Relaxed structures from a DFT study of these cases:
- tetrakis(dimethylamido)hafnium adsorbed on hydroxylated wurtzite ZnO(0001), with 5.6 bridging OH per nm²
- the reaction O-H* + Hf(NMe2)4 → O-Hf(NMe2)3* + HNMe2 (Hf(NMe2)4 = tetrakis(dimethylamido)hafnium) on hydroxylated wurtzite ZnO(0001), with 5.6 bridging OH per nm²
- the reaction Hf(NMe2)4 → Hf(NMe2)3* + NMe2* (with further changes of bonds; Hf(NMe2)4 = tetrakis(dimethylamido)hafnium) on hydroxylated wurtzite ZnO(0001), with 5.6 bridging OH per nm²

They can include metastable forms and reference structures, such as a clean host or a free molecule. Learned potentials proposed many of the starting structures, and made any amorphous part.

A slab (C8H36HfN4O54Zn48), relaxed in r2SCAN+rVV10 with the first 54 atoms held:
151
Lattice="11.174 0 0 -5.587 9.677 0 0 0 35" pbc="T T F"
H 0.863 1.576 6
H 6.45 1.576 6
H 0.863 4.802 6
H 6.45 4.802 6
H 0.863 8.027 6
H 6.45 8.027 6
O 0.86 1.577 6.964
O 6.447 1.577 6.964
O 3.672 3.197 6.997
O 9.259 3.197 6.997
O 0.86 4.803 6.964
O 6.447 4.803 6.964
O -1.915 6.423 6.997
O 3.672 6.423 6.997
O 0.86 8.028 6.964
O 6.447 8.029 6.964
O -1.915 9.648 6.997
O 3.672 9.648 6.997
Zn 4.475 1.585 7.592
Zn 10.062 1.585 7.592
Zn 1.898 3.19 7.626
Zn 7.486 3.19 7.626
Zn -1.112 4.81 7.592
Zn 4.475 4.81 7.592
Zn -3.688 6.416 7.626
Zn 1.898 6.416 7.626
Zn -1.112 8.036 7.592
Zn 4.475 8.036 7.592
Zn -3.688 9.642 7.626
Zn 1.898 9.642 7.626
O 4.606 1.587 9.586
O 10.193 1.587 9.586
O 1.752 3.179 9.559
O 7.339 3.179 9.559
O -0.981 4.812 9.586
O 4.606 4.812 9.586
O 1.752 6.405 9.559
O 7.339 6.405 9.559
O -0.981 8.038 9.586
O 4.606 8.038 9.586
O -3.836 9.63 9.559
O 1.752 9.63 9.559
Zn 3.638 3.2 10.166
Zn 9.225 3.2 10.166
Zn -1.949 6.425 10.166
Zn 3.638 6.425 10.166
Zn -1.949 9.651 10.166
Zn 3.638 9.651 10.166
Zn 0.864 1.565 10.272
Zn 6.451 1.565 10.272
Zn 0.864 4.791 10.272
Zn 6.451 4.79 10.272
Zn 0.864 8.016 10.272
Zn 6.451 8.016 10.272
O 9.19 3.153 12.112
O 3.619 6.334 12.139
O -2.006 6.395 12.123
O 3.575 9.585 12.113
O -1.981 9.672 12.142
O 0.893 1.593 12.221
O 6.437 1.586 12.249
O 3.61 3.194 12.152
O 0.856 4.843 12.22
O 6.474 4.825 12.233
O 0.884 8.051 12.221
O 6.478 8.07 12.23
Zn 10.141 1.525 12.644
Zn -1.041 8.022 12.649
Zn -1.054 4.777 12.703
Zn 4.554 7.98 12.671
Zn 4.538 1.595 12.817
Zn 4.596 4.757 12.832
Zn 1.783 3.232 12.885
Zn 7.385 3.205 12.9
Zn 1.805 6.446 12.897
Zn 7.365 6.447 12.932
Zn -3.78 9.674 12.944
Zn 1.787 9.663 12.938
O 10.125 1.36 14.547
O -1.117 4.672 14.632
O 4.533 7.837 14.585
O -1.088 7.964 14.561
O 4.488 1.601 14.786
O 4.699 4.638 14.794
O 7.449 3.203 14.873
O 1.687 3.313 14.863
O 1.802 6.506 14.899
O 7.366 6.546 14.93
O 7.378 0.01 14.955
O 1.813 0.063 14.978
Zn 9.341 2.993 15.336
Zn -1.888 6.358 15.337
Zn 0.703 1.675 15.395
Zn 6.348 1.665 15.448
Zn 0.675 4.956 15.397
Zn 3.71 6.257 15.357
Zn 0.676 8.088 15.449
Zn 6.283 8.154 15.435
Zn 3.712 9.463 15.364
Zn -1.84 9.565 15.416
Zn 3.571 3.185 15.54
Zn 6.537 4.843 15.603
O -0.47 6.039 16.724
O -0.602 2.358 16.819
O -0.501 9.025 16.85
O 5.001 8.956 16.844
O 4.412 5.949 17.187
O 5.835 2.37 17.266
H 10.815 0.049 17.38
H 5.435 0.083 17.368
H 1.182 3.837 17.36
H -0.29 6.709 17.393
H -2.072 4.673 17.531
H 1.968 1.594 17.625
H -0.411 2.934 17.564
H 8.114 3.199 17.6
N 3.226 3.317 17.56
N 7.003 5.009 17.608
H 2.288 5.215 17.612
H -2.968 6.776 17.618
H 4.422 6.823 17.597
H 3.707 1.27 17.807
H 6.46 7.06 17.768
H 6.539 2.157 17.889
C 2.083 4.18 17.883
C 8.197 4.224 17.961
C 7.27 6.386 18.047
C 2.911 1.97 18.058
Hf 5.084 4.2 18.403
H 1.856 4.158 18.957
H 8.342 4.182 19.048
H 2.774 1.964 19.149
H 7.39 6.437 19.139
H 4.652 7.339 19.321
H 5.336 1.099 19.376
H 2.941 7.011 19.667
N 5.914 3.05 19.946
N 4.248 5.345 19.935
C 3.977 6.768 19.963
H 6.937 1.19 20.141
C 5.917 1.614 20.142
H 6.578 4.756 20.981
H 4.115 7.17 20.977
H 5.477 1.344 21.116
H 3.777 3.659 21.101
C 6.578 3.669 21.077
C 3.627 4.74 21.098
H 2.542 4.933 21.119
H 7.622 3.33 21.164
H 6.087 3.418 22.031
H 4.032 5.143 22.04

A slab (H12O54Zn48), relaxed in r2SCAN+rVV10 with the first 54 atoms held:
114
Lattice="11.174 0 0 -5.587 9.677 0 0 0 35" pbc="T T F"
H 0.863 1.576 6
H 6.45 1.576 6
H 0.863 4.802 6
H 6.45 4.802 6
H 0.863 8.027 6
H 6.45 8.027 6
O 0.86 1.577 6.964
O 6.447 1.577 6.964
O 3.672 3.197 6.997
O 9.259 3.197 6.997
O 0.86 4.803 6.964
O 6.447 4.803 6.964
O -1.915 6.423 6.997
O 3.672 6.423 6.997
O 0.86 8.028 6.964
O 6.447 8.029 6.964
O -1.915 9.648 6.997
O 3.672 9.648 6.997
Zn 4.475 1.585 7.592
Zn 10.062 1.585 7.592
Zn 1.898 3.19 7.626
Zn 7.486 3.19 7.626
Zn -1.112 4.81 7.592
Zn 4.475 4.81 7.592
Zn -3.688 6.416 7.626
Zn 1.898 6.416 7.626
Zn -1.112 8.036 7.592
Zn 4.475 8.036 7.592
Zn -3.688 9.642 7.626
Zn 1.898 9.642 7.626
O 4.606 1.587 9.586
O 10.193 1.587 9.586
O 1.752 3.179 9.559
O 7.339 3.179 9.559
O -0.981 4.812 9.586
O 4.606 4.812 9.586
O 1.752 6.405 9.559
O 7.339 6.405 9.559
O -0.981 8.038 9.586
O 4.606 8.038 9.586
O -3.836 9.63 9.559
O 1.752 9.63 9.559
Zn 3.638 3.2 10.166
Zn 9.225 3.2 10.166
Zn -1.949 6.425 10.166
Zn 3.638 6.425 10.166
Zn -1.949 9.651 10.166
Zn 3.638 9.651 10.166
Zn 0.864 1.565 10.272
Zn 6.451 1.565 10.272
Zn 0.864 4.791 10.272
Zn 6.451 4.79 10.272
Zn 0.864 8.016 10.272
Zn 6.451 8.016 10.272
O 3.577 3.168 12.115
O 9.173 3.183 12.131
O -2.001 6.404 12.12
O 3.581 6.397 12.131
O -1.994 9.625 12.103
O 3.575 9.62 12.145
O 0.868 1.604 12.225
O 6.492 1.582 12.237
O 0.893 4.813 12.231
O 6.469 4.822 12.237
O 0.903 8.031 12.23
O 6.454 8.052 12.24
Zn 4.56 1.563 12.659
Zn 10.132 1.561 12.692
Zn -1.018 4.796 12.681
Zn 4.539 4.778 12.681
Zn -1.016 8.021 12.668
Zn 4.534 8.003 12.71
Zn 1.802 0.006 12.903
Zn 7.372 3.209 12.938
Zn 7.379 6.445 12.921
Zn 1.789 3.204 12.969
Zn 1.783 6.42 12.99
Zn 1.77 9.636 12.99
O 4.55 1.479 14.562
O 10.08 1.513 14.625
O 4.526 4.673 14.598
O -1.063 4.764 14.604
O -1.059 7.975 14.57
O 4.518 7.923 14.658
O 1.82 0.053 14.893
O 1.806 3.198 14.964
O 7.372 3.273 14.977
O 1.806 6.419 14.987
O 7.375 6.51 14.961
O 1.763 9.661 15.033
Zn 9.302 3.157 15.321
Zn -1.862 6.388 15.314
Zn 3.695 9.564 15.34
Zn 3.722 3.062 15.375
Zn 6.288 4.899 15.432
Zn 3.712 6.28 15.387
Zn 6.324 8.158 15.38
Zn -1.865 9.58 15.361
Zn 0.671 1.602 15.55
Zn 6.281 1.639 15.468
Zn 0.68 4.793 15.585
Zn 0.618 8.012 15.641
O -0.314 3.113 16.69
O -0.323 6.316 16.685
O 5.322 9.51 16.676
O 5.057 2.597 16.834
O 5.087 5.805 16.83
O -0.606 9.236 16.854
H 5.15 0.332 17.404
H 5.297 3.323 17.421
H 5.375 6.421 17.51
H -0.422 3.097 17.644
H -0.447 6.479 17.624
H 5.264 9.479 17.635

A slab (C6H29HfN3O54Zn48), relaxed in r2SCAN+rVV10 with the first 54 atoms held:
141
Lattice="11.174 0 0 -5.587 9.677 0 0 0 35" pbc="T T F"
H 0.863 1.576 6
H 6.45 1.576 6
H 0.863 4.802 6
H 6.45 4.802 6
H 0.863 8.027 6
H 6.45 8.027 6
O 0.86 1.577 6.964
O 6.447 1.577 6.964
O 3.672 3.197 6.997
O 9.259 3.197 6.997
O 0.86 4.803 6.964
O 6.447 4.803 6.964
O -1.915 6.423 6.997
O 3.672 6.423 6.997
O 0.86 8.028 6.964
O 6.447 8.029 6.964
O -1.915 9.648 6.997
O 3.672 9.648 6.997
Zn 4.475 1.585 7.592
Zn 10.062 1.585 7.592
Zn 1.898 3.19 7.626
Zn 7.486 3.19 7.626
Zn -1.112 4.81 7.592
Zn 4.475 4.81 7.592
Zn -3.688 6.416 7.626
Zn 1.898 6.416 7.626
Zn -1.112 8.036 7.592
Zn 4.475 8.036 7.592
Zn -3.688 9.642 7.626
Zn 1.898 9.642 7.626
O 4.606 1.587 9.586
O 10.193 1.587 9.586
O 1.752 3.179 9.559
O 7.339 3.179 9.559
O -0.981 4.812 9.586
O 4.606 4.812 9.586
O 1.752 6.405 9.559
O 7.339 6.405 9.559
O -0.981 8.038 9.586
O 4.606 8.038 9.586
O -3.836 9.63 9.559
O 1.752 9.63 9.559
Zn 3.638 3.2 10.166
Zn 9.225 3.2 10.166
Zn -1.949 6.425 10.166
Zn 3.638 6.425 10.166
Zn -1.949 9.651 10.166
Zn 3.638 9.651 10.166
Zn 0.864 1.565 10.272
Zn 6.451 1.565 10.272
Zn 0.864 4.791 10.272
Zn 6.451 4.79 10.272
Zn 0.864 8.016 10.272
Zn 6.451 8.016 10.272
O 3.619 3.149 12.123
O 9.173 3.219 12.144
O 3.602 6.386 12.141
O 3.607 9.638 12.125
O 0.842 1.532 12.196
O 6.481 1.601 12.234
O 0.872 4.792 12.218
O 6.46 4.797 12.231
O -1.964 6.481 12.159
O 0.884 8.004 12.248
O 6.433 8.047 12.202
O -1.951 9.657 12.161
Zn 10.124 1.589 12.713
Zn -1.035 4.828 12.687
Zn 4.546 4.765 12.726
Zn 4.539 8.018 12.727
Zn 4.592 1.583 12.817
Zn 1.783 3.136 12.816
Zn 7.348 6.445 12.833
Zn -0.995 8.083 12.823
Zn 1.798 6.385 12.931
Zn -3.79 9.632 12.904
Zn 1.794 9.648 12.891
Zn 7.373 3.2 12.975
O 10.065 1.631 14.648
O -1.041 4.919 14.644
O 4.531 4.668 14.665
O 4.481 7.968 14.66
O 4.668 1.594 14.764
O 1.721 3.045 14.75
O 7.339 6.518 14.814
O -0.95 8.103 14.833
O -3.797 9.609 14.856
O 1.84 9.646 14.852
O 7.395 3.305 15.007
O 1.809 6.267 14.951
Zn -1.959 6.515 15.154
Zn 3.727 9.639 15.33
Zn 3.593 3.126 15.41
Zn -1.843 3.273 15.378
Zn 0.774 4.638 15.367
Zn 6.33 4.924 15.412
Zn 3.734 6.314 15.386
Zn 3.641 0.038 15.456
Zn 0.691 1.508 15.499
Zn 0.947 7.985 15.526
Zn 6.45 1.559 15.602
Zn 6.259 8.062 15.578
O -0.205 3.352 16.683
O 5.354 6.27 16.67
O 5.358 9.65 16.651
H -1.915 6.02 17.083
O 3.235 3.041 17.3
O 3.837 0.526 17.354
H 3.595 1.508 17.422
O 1.015 8.126 17.409
H 8.716 1.924 17.539
H 2.294 3.171 17.456
H 8.328 0.172 17.563
N 6.631 1.419 17.589
H -0.335 3.519 17.622
H 5.25 6.12 17.615
H -3.592 7.724 17.572
H 5.274 9.667 17.608
C 8.027 1.155 17.936
H 6.902 3.52 17.866
H -0.337 6.121 17.94
H 5.221 2.948 18.027
C -1.405 6.301 18.076
C 6.262 2.691 18.224
Hf -0.207 9.233 18.32
N -1.67 7.636 18.446
C -3.079 7.855 18.562
H -1.829 5.545 18.761
H -3.306 8.868 18.895
H 8.166 1.142 19.028
H -3.57 7.137 19.24
H 6.405 2.636 19.313
N 0.291 9.562 20.279
H 4.15 1.076 20.438
H 2.033 8.42 20.445
C 4.947 0.66 21.068
C 1.36 9.009 21.072
H 7.543 0.118 21.564
H 5.435 1.512 21.567
H 4.464 0.056 21.852
H 0.981 8.351 21.87

A slab (C6H29HfN3O54Zn48), relaxed in r2SCAN+rVV10 with the first 54 atoms held:
141
Lattice="11.174 0 0 -5.587 9.677 0 0 0 35" pbc="T T F"
H 0.863 1.576 6
H 6.45 1.576 6
H 0.863 4.802 6
H 6.45 4.802 6
H 0.863 8.027 6
H 6.45 8.027 6
O 0.86 1.577 6.964
O 6.447 1.577 6.964
O 3.672 3.197 6.997
O 9.259 3.197 6.997
O 0.86 4.803 6.964
O 6.447 4.803 6.964
O -1.915 6.423 6.997
O 3.672 6.423 6.997
O 0.86 8.028 6.964
O 6.447 8.029 6.964
O -1.915 9.648 6.997
O 3.672 9.648 6.997
Zn 4.475 1.585 7.592
Zn 10.062 1.585 7.592
Zn 1.898 3.19 7.626
Zn 7.486 3.19 7.626
Zn -1.112 4.81 7.592
Zn 4.475 4.81 7.592
Zn -3.688 6.416 7.626
Zn 1.898 6.416 7.626
Zn -1.112 8.036 7.592
Zn 4.475 8.036 7.592
Zn -3.688 9.642 7.626
Zn 1.898 9.642 7.626
O 4.606 1.587 9.586
O 10.193 1.587 9.586
O 1.752 3.179 9.559
O 7.339 3.179 9.559
O -0.981 4.812 9.586
O 4.606 4.812 9.586
O 1.752 6.405 9.559
O 7.339 6.405 9.559
O -0.981 8.038 9.586
O 4.606 8.038 9.586
O -3.836 9.63 9.559
O 1.752 9.63 9.559
Zn 3.638 3.2 10.166
Zn 9.225 3.2 10.166
Zn -1.949 6.425 10.166
Zn 3.638 6.425 10.166
Zn -1.949 9.651 10.166
Zn 3.638 9.651 10.166
Zn 0.864 1.565 10.272
Zn 6.451 1.565 10.272
Zn 0.864 4.791 10.272
Zn 6.451 4.79 10.272
Zn 0.864 8.016 10.272
Zn 6.451 8.016 10.272
O 3.618 3.15 12.117
O 3.613 6.37 12.128
O -1.974 6.47 12.142
O 3.621 9.634 12.124
O 0.83 1.544 12.185
O 6.488 1.607 12.234
O 9.174 3.245 12.169
O 0.823 4.787 12.223
O 6.482 4.812 12.248
O 0.891 8.002 12.236
O 6.447 8.014 12.208
O -1.949 9.655 12.154
Zn 10.116 1.603 12.708
Zn 4.566 4.756 12.722
Zn 4.548 8.003 12.708
Zn 4.595 1.582 12.799
Zn 1.779 3.148 12.798
Zn -1.069 4.866 12.799
Zn -1.009 8.046 12.807
Zn -3.804 9.635 12.848
Zn 1.802 6.365 12.879
Zn 7.396 6.445 12.929
Zn 1.798 9.646 12.867
Zn 7.37 3.205 12.994
O 10.049 1.631 14.642
O 4.482 7.928 14.642
O 1.721 3.067 14.725
O 4.547 4.627 14.654
O 4.668 1.585 14.751
O -1.108 5.001 14.776
O -0.929 8.105 14.764
O -3.843 9.644 14.796
O 1.861 9.631 14.829
O 1.834 6.218 14.877
O 7.386 6.525 14.912
O 7.371 3.266 15.058
Zn 3.616 0.012 15.294
Zn 0.745 4.637 15.332
Zn 3.749 9.616 15.299
Zn 3.585 3.109 15.406
Zn -1.853 3.278 15.37
Zn 6.333 4.928 15.427
Zn 3.73 6.275 15.375
Zn 0.969 7.938 15.375
Zn 0.681 1.534 15.504
Zn 6.271 8.073 15.496
Zn 6.439 1.506 15.603
Zn -1.917 6.618 15.628
O 5.364 9.593 16.629
O -0.165 3.234 16.662
O 5.261 6.169 16.71
O 3.685 0.275 17.255
O 3.168 2.802 17.268
O 1.013 7.864 17.272
H 3.452 1.259 17.362
H 2.242 3.021 17.419
H 2.649 9.588 17.499
N 6.506 1.113 17.599
H -0.281 3.356 17.609
H 5.076 5.936 17.624
N -1.774 7.077 17.614
H 5.254 9.555 17.583
H 8.574 1.669 17.663
H -3.565 8.193 17.701
C 7.902 0.844 17.96
H -0.188 5.734 17.963
H 5.057 2.578 18.13
H 6.732 3.174 18.104
H 7.401 6.464 18.068
Hf -0.347 8.892 18.059
H -1.811 5.02 18.201
C -3.104 7.327 18.183
C 6.09 2.31 18.349
C -1.199 5.928 18.328
H 8.013 0.72 19.049
H -3.036 7.551 19.26
H 6.188 2.145 19.433
H -1.136 6.124 19.41
N -0.202 8.822 20.081
H 1.402 7.486 20.221
H 3.796 0.51 20.28
C 0.738 8.058 20.872
C -1.104 9.604 20.903
H 5.027 0.636 21.545
H 0.224 7.352 21.542
H 1.358 8.71 21.506
H -1.712 8.967 21.562

A slab (H12O54Zn48), relaxed in r2SCAN+rVV10 with the first 54 atoms held:
114
Lattice="11.174 0 0 -5.587 9.677 0 0 0 35" pbc="T T F"
H 0.863 1.576 6
H 6.45 1.576 6
H 0.863 4.802 6
H 6.45 4.802 6
H 0.863 8.027 6
H 6.45 8.027 6
O 0.86 1.577 6.964
O 6.447 1.577 6.964
O 3.672 3.197 6.997
O 9.259 3.197 6.997
O 0.86 4.803 6.964
O 6.447 4.803 6.964
O -1.915 6.423 6.997
O 3.672 6.423 6.997
O 0.86 8.028 6.964
O 6.447 8.029 6.964
O -1.915 9.648 6.997
O 3.672 9.648 6.997
Zn 4.475 1.585 7.592
Zn 10.062 1.585 7.592
Zn 1.898 3.19 7.626
Zn 7.486 3.19 7.626
Zn -1.112 4.81 7.592
Zn 4.475 4.81 7.592
Zn -3.688 6.416 7.626
Zn 1.898 6.416 7.626
Zn -1.112 8.036 7.592
Zn 4.475 8.036 7.592
Zn -3.688 9.642 7.626
Zn 1.898 9.642 7.626
O 4.606 1.587 9.586
O 10.193 1.587 9.586
O 1.752 3.179 9.559
O 7.339 3.179 9.559
O -0.981 4.812 9.586
O 4.606 4.812 9.586
O 1.752 6.405 9.559
O 7.339 6.405 9.559
O -0.981 8.038 9.586
O 4.606 8.038 9.586
O -3.836 9.63 9.559
O 1.752 9.63 9.559
Zn 3.638 3.2 10.166
Zn 9.225 3.2 10.166
Zn -1.949 6.425 10.166
Zn 3.638 6.425 10.166
Zn -1.949 9.651 10.166
Zn 3.638 9.651 10.166
Zn 0.864 1.565 10.272
Zn 6.451 1.565 10.272
Zn 0.864 4.791 10.272
Zn 6.451 4.79 10.272
Zn 0.864 8.016 10.272
Zn 6.451 8.016 10.272
O 3.571 3.207 12.093
O 3.591 6.419 12.118
O -1.926 9.628 12.137
O 3.631 9.63 12.116
O 0.84 1.535 12.219
O 6.485 1.613 12.21
O 9.165 3.177 12.167
O 0.853 4.774 12.221
O 6.453 4.795 12.237
O -1.973 6.473 12.193
O 0.907 7.994 12.236
O 6.458 8.066 12.218
Zn 4.564 1.624 12.667
Zn -1.045 4.793 12.683
Zn 4.519 4.804 12.744
Zn 10.123 1.552 12.797
Zn 4.543 8.012 12.756
Zn -0.953 8.077 12.81
Zn 1.814 9.656 12.84
Zn 1.779 3.139 12.874
Zn 1.812 6.356 12.947
Zn 7.315 6.438 12.851
Zn -3.744 9.657 12.907
Zn 7.354 3.202 12.996
O 4.56 1.732 14.56
O 4.442 4.793 14.641
O 10.039 1.518 14.743
O -1.13 4.856 14.653
O 4.581 7.952 14.675
O 7.398 0.041 14.777
O 1.704 3.041 14.827
O 1.734 6.222 14.923
O 7.327 6.511 14.88
O -0.848 8.058 14.856
O -3.6 9.659 14.876
Zn -1.956 6.527 14.984
O 7.317 3.267 15.062
Zn 3.867 0.109 15.435
Zn 6.314 1.543 15.426
Zn 3.591 3.211 15.425
Zn 9.271 3.189 15.394
Zn 0.708 4.629 15.377
Zn 6.371 8.174 15.408
Zn 0.701 1.495 15.535
Zn 6.226 4.918 15.482
Zn 1.064 8.025 15.458
Zn 3.68 9.5 15.523
Zn 3.72 6.416 15.636
O -0.299 3.363 16.701
O 2.686 8.031 16.709
O 5.552 9.613 16.685
O 5.229 0.554 16.843
O 5.246 5.877 16.928
H 4.84 1.293 17.349
O 3.978 3.181 17.299
H 4.872 5.143 17.446
H -0.387 3.496 17.648
H 5.597 9.531 17.641
H 2.648 8.06 17.668
H 3.202 3.166 17.865

A slab (C8H36HfN4O54Zn48), relaxed in r2SCAN+rVV10 with the first 54 atoms held:
151
Lattice="11.174 0 0 -5.587 9.677 0 0 0 35" pbc="T T F"
H 0.863 1.576 6
H 6.45 1.576 6
H 0.863 4.802 6
H 6.45 4.802 6
H 0.863 8.027 6
H 6.45 8.027 6
O 0.86 1.577 6.964
O 6.447 1.577 6.964
O 3.672 3.197 6.997
O 9.259 3.197 6.997
O 0.86 4.803 6.964
O 6.447 4.803 6.964
O -1.915 6.423 6.997
O 3.672 6.423 6.997
O 0.86 8.028 6.964
O 6.447 8.029 6.964
O -1.915 9.648 6.997
O 3.672 9.648 6.997
Zn 4.475 1.585 7.592
Zn 10.062 1.585 7.592
Zn 1.898 3.19 7.626
Zn 7.486 3.19 7.626
Zn -1.112 4.81 7.592
Zn 4.475 4.81 7.592
Zn -3.688 6.416 7.626
Zn 1.898 6.416 7.626
Zn -1.112 8.036 7.592
Zn 4.475 8.036 7.592
Zn -3.688 9.642 7.626
Zn 1.898 9.642 7.626
O 4.606 1.587 9.586
O 10.193 1.587 9.586
O 1.752 3.179 9.559
O 7.339 3.179 9.559
O -0.981 4.812 9.586
O 4.606 4.812 9.586
O 1.752 6.405 9.559
O 7.339 6.405 9.559
O -0.981 8.038 9.586
O 4.606 8.038 9.586
O -3.836 9.63 9.559
O 1.752 9.63 9.559
Zn 3.638 3.2 10.166
Zn 9.225 3.2 10.166
Zn -1.949 6.425 10.166
Zn 3.638 6.425 10.166
Zn -1.949 9.651 10.166
Zn 3.638 9.651 10.166
Zn 0.864 1.565 10.272
Zn 6.451 1.565 10.272
Zn 0.864 4.791 10.272
Zn 6.451 4.79 10.272
Zn 0.864 8.016 10.272
Zn 6.451 8.016 10.272
O 3.626 3.154 12.124
O 3.589 6.381 12.114
O 3.588 9.615 12.127
O 0.84 1.512 12.189
O 9.21 3.237 12.156
O 0.869 4.792 12.208
O 6.483 4.818 12.221
O -1.935 6.445 12.15
O 0.872 8.03 12.235
O 6.43 8.041 12.214
O -1.967 9.661 12.177
O 6.465 1.603 12.251
Zn 10.12 1.568 12.682
Zn 4.559 4.788 12.687
Zn 4.527 7.988 12.738
Zn 4.572 1.584 12.831
Zn 1.767 3.139 12.78
Zn -1 4.84 12.805
Zn 7.401 6.459 12.843
Zn -1.013 8.057 12.817
Zn 7.394 3.214 12.923
Zn 1.788 6.4 12.913
Zn -3.804 9.627 12.937
Zn 1.783 9.646 12.909
O 10.03 1.541 14.607
O 4.603 4.69 14.612
O 1.728 2.974 14.697
O 4.41 7.872 14.663
O 4.606 1.636 14.824
O -0.938 4.893 14.779
O -3.757 6.53 14.81
O -0.992 8.091 14.784
O 7.377 0.007 14.906
O 1.756 6.345 14.869
O -3.838 9.589 14.916
O 7.436 3.316 14.95
Zn -1.782 3.221 15.32
Zn 3.552 3.21 15.31
Zn 6.381 4.961 15.31
Zn 3.697 9.56 15.311
Zn 3.64 0.009 15.419
Zn -1.902 6.46 15.408
Zn 0.642 1.485 15.506
Zn 6.45 1.648 15.519
Zn 0.941 4.602 15.529
Zn 3.649 6.202 15.511
Zn 0.877 7.984 15.478
Zn 6.196 8.003 15.523
O -0.16 3.063 16.66
O 2.753 4.56 16.677
O 5.425 6.307 16.666
O 5.249 9.552 16.678
O 3.994 0.28 17.363
H 8.091 3.208 17.431
O 0.709 8.084 17.391
H 5.79 3.854 17.519
N -1.752 6.679 17.481
H -1.071 7.453 17.459
H 8.581 1.503 17.599
N 6.486 1.833 17.57
H -0.23 2.98 17.614
H 2.785 4.494 17.635
H 5.361 6.263 17.623
H -3.475 7.894 17.571
H 5.064 9.472 17.619
H 4.538 2.615 17.751
H 3.201 0.174 17.894
C 7.847 2.248 17.919
H -0.101 5.443 17.86
C 5.565 2.888 18.001
C -2.972 7.124 18.16
H -1.677 4.727 18.272
C -1.085 5.643 18.28
H 7.52 6.278 18.26
H 3.094 8.211 18.434
Hf 0.287 9.565 18.48
H 7.971 2.391 19.001
H 5.623 3.062 19.089
H -2.739 7.53 19.15
H -0.959 5.979 19.315
H 4.053 9.424 19.338
C 3.186 8.733 19.391
H 3.267 1.212 19.701
N 1.968 9.434 19.706
N -1.008 9.289 20.108
H 3.447 7.99 20.164
C 3.404 0.392 20.414
H -3.113 9.47 20.415
H 0.142 7.748 20.94
C 7.672 0.418 20.985
H 8.482 1.168 20.996
C -0.77 8.313 21.148
H 6.739 0.926 21.244
H -1.602 7.594 21.248
H 3.469 0.85 21.415
H 2.311 9.383 21.796
H -0.65 8.786 22.137
